Relaxed surfaces of Sc3SbSe2 (C2/c)

Miller indices refer to the conventional cell with roughly a = 6.9 Å, b = 11.9 Å, c = 6.9 Å, beta = 109.4°. A slab's termination, or an adsorbate's site, needn't be the most stable one. Unless it was free, the lattice is the bulk crystal's, which may come from another functional.

A (131) slab with H added as an adsorbate (1 H, 6 Sb, 18 Sc and 12 Se atoms), relaxed in RPBE with the first 24 atoms held:
37
Lattice="8.9751 0 0 3.5757 10.7756 0 0 0 20.8005" pbc="T T F"
Sb 8.072 1.792 5.916
Sb 8.068 10.758 5.996
Se 2.708 3.638 6.221
Se 6.258 5.434 6.199
Se 9.873 7.176 6.202
Se 4.483 8.938 6.298
Sc 8.982 4.518 6.367
Sc 1.791 0.889 6.536
Sc 5.344 2.745 6.513
Sc 3.591 6.296 6.481
Sc 10.797 9.824 6.541
Sc 7.158 8.066 6.589
Se 1.798 0.893 9.148
Sc 8.051 1.719 9.092
Se 5.425 2.674 9.115
Sc 2.79 3.467 9.149
Sb 9.018 4.476 9.097
Sc 4.488 0 9.15
Sc 6.275 5.388 9.15
Sb 3.533 6.3 9.203
Sc 9.761 7.308 9.151
Se 7.125 8.102 9.185
Sc 4.5 9.056 9.209
Se 10.753 9.883 9.152
Sc 5.414 2.695 11.715
Sc 1.75 0.951 11.766
Sc 7.216 8.029 11.793
Sc 10.766 9.881 11.765
Sc 3.552 6.264 11.938
Se 8.067 1.797 11.957
Se 2.734 3.581 12.035
Sc 8.974 4.474 12.037
Se 6.257 5.352 12.035
Se 9.856 7.182 12.027
Sb 4.484 0.013 12.284
Sb 4.486 8.98 12.366
H 9.012 4.466 13.875

A (131) slab with H added as an adsorbate (1 H, 6 Sb, 18 Sc and 12 Se atoms), relaxed in RPBE with the first 24 atoms held:
37
Lattice="8.9751 0 0 3.5757 10.7756 0 0 0 20.8005" pbc="T T F"
Sb 8.072 1.792 5.916
Sb 8.068 10.758 5.996
Se 2.708 3.638 6.221
Se 6.258 5.434 6.199
Se 9.873 7.176 6.202
Se 4.483 8.938 6.298
Sc 8.982 4.518 6.367
Sc 1.791 0.889 6.536
Sc 5.344 2.745 6.513
Sc 3.591 6.296 6.481
Sc 10.797 9.824 6.541
Sc 7.158 8.066 6.589
Se 1.798 0.893 9.148
Sc 8.051 1.719 9.092
Se 5.425 2.674 9.115
Sc 2.79 3.467 9.149
Sb 9.018 4.476 9.097
Sc 4.488 0 9.15
Sc 6.275 5.388 9.15
Sb 3.533 6.3 9.203
Sc 9.761 7.308 9.151
Se 7.125 8.102 9.185
Sc 4.5 9.056 9.209
Se 10.753 9.883 9.152
Sc 5.499 2.695 11.698
Sc 1.719 0.816 11.757
Sc 7.065 8.061 11.777
Sc 10.759 9.998 11.754
Se 2.825 3.385 11.918
Sc 9.177 4.615 11.947
Se 9.668 7.421 11.908
Se 8.142 1.882 12.011
Se 6.397 5.313 12.048
Sc 3.018 6.149 12.063
Sb 4.465 0.028 12.293
Sb 4.351 8.855 12.385
H 10.547 5.315 13.252

A (131) slab with OH added as an adsorbate (1 H, 1 O, 6 Sb, 18 Sc and 12 Se atoms), relaxed in RPBE with the first 24 atoms held:
38
Lattice="8.9751 0 0 3.5757 10.7756 0 0 0 20.8005" pbc="T T F"
Sb 8.072 1.792 5.916
Sb 8.068 10.758 5.996
Se 2.708 3.638 6.221
Se 6.258 5.434 6.199
Se 9.873 7.176 6.202
Se 4.483 8.938 6.298
Sc 8.982 4.518 6.367
Sc 1.791 0.889 6.536
Sc 5.344 2.745 6.513
Sc 3.591 6.296 6.481
Sc 10.797 9.824 6.541
Sc 7.158 8.066 6.589
Se 1.798 0.893 9.148
Sc 8.051 1.719 9.092
Se 5.425 2.674 9.115
Sc 2.79 3.467 9.149
Sb 9.018 4.476 9.097
Sc 4.488 0 9.15
Sc 6.275 5.388 9.15
Sb 3.533 6.3 9.203
Sc 9.761 7.308 9.151
Se 7.125 8.102 9.185
Sc 4.5 9.056 9.209
Se 10.753 9.883 9.152
Sc 5.427 2.694 11.706
Sc 1.753 0.95 11.757
Sc 7.212 8.037 11.785
Sc 10.767 9.888 11.761
Se 8.072 1.8 11.939
Sc 3.546 6.277 11.931
Se 2.741 3.584 12.022
Se 6.251 5.358 12.014
Se 9.854 7.19 12.014
Sc 8.976 4.481 12.225
Sb 4.487 0.018 12.291
Sb 4.484 8.985 12.381
O 8.986 4.462 14.09
H 8.882 4.46 15.047

A (131) slab (6 Sb, 18 Sc and 12 Se atoms), relaxed in RPBE with the first 24 atoms held:
36
Lattice="8.9751 0 0 3.5757 10.7756 0 0 0 20.8005" pbc="T T F"
Sb 8.072 1.792 5.916
Sb 8.068 10.758 5.996
Se 2.708 3.638 6.221
Se 6.258 5.434 6.199
Se 9.873 7.176 6.202
Se 4.483 8.938 6.298
Sc 8.982 4.518 6.367
Sc 1.791 0.889 6.536
Sc 5.344 2.745 6.513
Sc 3.591 6.296 6.481
Sc 10.797 9.824 6.541
Sc 7.158 8.066 6.589
Se 1.798 0.893 9.148
Sc 8.051 1.719 9.092
Se 5.425 2.674 9.115
Sc 2.79 3.467 9.149
Sb 9.018 4.476 9.097
Sc 4.488 0 9.15
Sc 6.275 5.388 9.15
Sb 3.533 6.3 9.203
Sc 9.761 7.308 9.151
Se 7.125 8.102 9.185
Sc 4.5 9.056 9.209
Se 10.753 9.883 9.152
Sc 5.389 2.715 11.712
Sc 1.748 0.957 11.76
Sc 8.957 4.484 11.818
Sc 7.201 8.04 11.789
Sc 10.758 9.897 11.764
Sc 3.557 6.267 11.935
Se 8.061 1.844 12.004
Se 2.674 3.607 12.101
Se 6.286 5.348 12.098
Se 9.838 7.145 12.085
Sb 4.478 0.024 12.296
Sb 4.475 8.989 12.382

A (10-1) slab with H added as an adsorbate (1 H, 6 Sb, 18 Sc and 12 Se atoms), relaxed in RPBE with the first 24 atoms held:
37
Lattice="8.0317 0 0 0 12.0459 0 0 0 20.7249" pbc="T T F"
Sb 7.039 0.985 5.868
Sb 3.024 5.038 5.868
Se 3.001 9.044 6.161
Se 7.017 9.025 6.161
Se 2.985 0.986 6.272
Se 7.001 5.037 6.272
Sc 0.948 7.04 6.374
Sc 4.964 11.029 6.374
Sc 0.996 3.024 6.497
Sc 5.012 2.999 6.497
Sc 5.053 7.047 6.524
Sc 1.037 11.022 6.524
Sc 7.127 1.059 9.063
Se 5.017 2.95 9.112
Se 1.001 3.073 9.112
Sc 3.111 4.964 9.063
Sb 1.001 6.965 9.112
Se 5.017 7.037 9.112
Sc 3.009 9.034 9.112
Sc 7.025 9.034 9.112
Se 1.001 11.031 9.112
Sb 5.017 11.104 9.112
Sc 2.908 1.059 9.162
Sc 6.923 4.964 9.162
Sc 1.003 3.025 11.73
Sc 5.012 2.972 11.727
Sc 4.98 7.038 11.707
Sc 0.962 11.005 11.705
Se 7.053 0.979 11.946
Se 3.053 5.002 11.916
Sc 5.068 11.035 11.851
Se 3.054 9.059 11.977
Se 7.007 9.054 12.013
Sc 1.073 7.037 12.075
Sb 2.982 0.973 12.338
Sb 6.984 5.007 12.3
H 1.193 7.198 13.901

A (10-1) slab with H added as an adsorbate (1 H, 6 Sb, 18 Sc and 12 Se atoms), relaxed in RPBE with the first 24 atoms held:
37
Lattice="8.0317 0 0 0 12.0459 0 0 0 20.7249" pbc="T T F"
Sb 7.039 0.985 5.868
Sb 3.024 5.038 5.868
Se 3.001 9.044 6.161
Se 7.017 9.025 6.161
Se 2.985 0.986 6.272
Se 7.001 5.037 6.272
Sc 0.948 7.04 6.374
Sc 4.964 11.029 6.374
Sc 0.996 3.024 6.497
Sc 5.012 2.999 6.497
Sc 5.053 7.047 6.524
Sc 1.037 11.022 6.524
Sc 7.127 1.059 9.063
Se 5.017 2.95 9.112
Se 1.001 3.073 9.112
Sc 3.111 4.964 9.063
Sb 1.001 6.965 9.112
Se 5.017 7.037 9.112
Sc 3.009 9.034 9.112
Sc 7.025 9.034 9.112
Se 1.001 11.031 9.112
Sb 5.017 11.104 9.112
Sc 2.908 1.059 9.162
Sc 6.923 4.964 9.162
Sc 0.936 2.995 11.72
Sc 5.119 2.97 11.726
Sc 0.926 11.058 11.691
Se 3.056 4.732 11.801
Sc 4.685 6.976 11.843
Sc 5.099 11.055 11.848
Se 2.998 9.263 11.88
Se 7.048 0.988 11.989
Sc 1.477 6.925 11.979
Se 7.014 9.062 12.03
Sb 3 0.999 12.314
Sb 7.04 5.145 12.295
H 3.132 6.972 13.161

A (10-1) slab with OH added as an adsorbate (1 H, 1 O, 6 Sb, 18 Sc and 12 Se atoms), relaxed in RPBE with the first 24 atoms held:
38
Lattice="8.0317 0 0 0 12.0459 0 0 0 20.7249" pbc="T T F"
Sb 7.039 0.985 5.868
Sb 3.024 5.038 5.868
Se 3.001 9.044 6.161
Se 7.017 9.025 6.161
Se 2.985 0.986 6.272
Se 7.001 5.037 6.272
Sc 0.948 7.04 6.374
Sc 4.964 11.029 6.374
Sc 0.996 3.024 6.497
Sc 5.012 2.999 6.497
Sc 5.053 7.047 6.524
Sc 1.037 11.022 6.524
Sc 7.127 1.059 9.063
Se 5.017 2.95 9.112
Se 1.001 3.073 9.112
Sc 3.111 4.964 9.063
Sb 1.001 6.965 9.112
Se 5.017 7.037 9.112
Sc 3.009 9.034 9.112
Sc 7.025 9.034 9.112
Se 1.001 11.031 9.112
Sb 5.017 11.104 9.112
Sc 2.908 1.059 9.162
Sc 6.923 4.964 9.162
Sc 5.029 2.994 11.723
Sc 1.001 3.068 11.724
Sc 4.984 7.058 11.698
Sc 0.967 11.025 11.694
Sc 1.067 7.004 11.849
Se 7.073 1.017 11.898
Se 3.048 5.036 11.952
Se 2.997 9.008 12.003
Se 7.079 9 11.96
Sb 2.964 1.022 12.279
Sc 5.104 11.017 12.295
Sb 6.999 5.046 12.358
O 5.209 10.93 14.171
H 4.853 11.291 14.993

A (10-1) slab (6 Sb, 18 Sc and 12 Se atoms), relaxed in RPBE with the first 24 atoms held:
36
Lattice="8.0317 0 0 0 12.0459 0 0 0 20.7249" pbc="T T F"
Sb 7.039 0.985 5.868
Sb 3.024 5.038 5.868
Se 3.001 9.044 6.161
Se 7.017 9.025 6.161
Se 2.985 0.986 6.272
Se 7.001 5.037 6.272
Sc 0.948 7.04 6.374
Sc 4.964 11.029 6.374
Sc 0.996 3.024 6.497
Sc 5.012 2.999 6.497
Sc 5.053 7.047 6.524
Sc 1.037 11.022 6.524
Sc 7.127 1.059 9.063
Se 5.017 2.95 9.112
Se 1.001 3.073 9.112
Sc 3.111 4.964 9.063
Sb 1.001 6.965 9.112
Se 5.017 7.037 9.112
Sc 3.009 9.034 9.112
Sc 7.025 9.034 9.112
Se 1.001 11.031 9.112
Sb 5.017 11.104 9.112
Sc 2.908 1.059 9.162
Sc 6.923 4.964 9.162
Sc 1.007 3.025 11.727
Sc 5.023 2.998 11.727
Sc 4.981 7.049 11.7
Sc 0.966 11.021 11.7
Sc 1.058 7.04 11.851
Sc 5.073 11.031 11.851
Se 7.05 0.988 11.953
Se 3.035 5.038 11.954
Se 3.019 9.027 12.063
Se 7.035 9.044 12.064
Sb 2.996 0.985 12.353
Sb 7.012 5.04 12.352
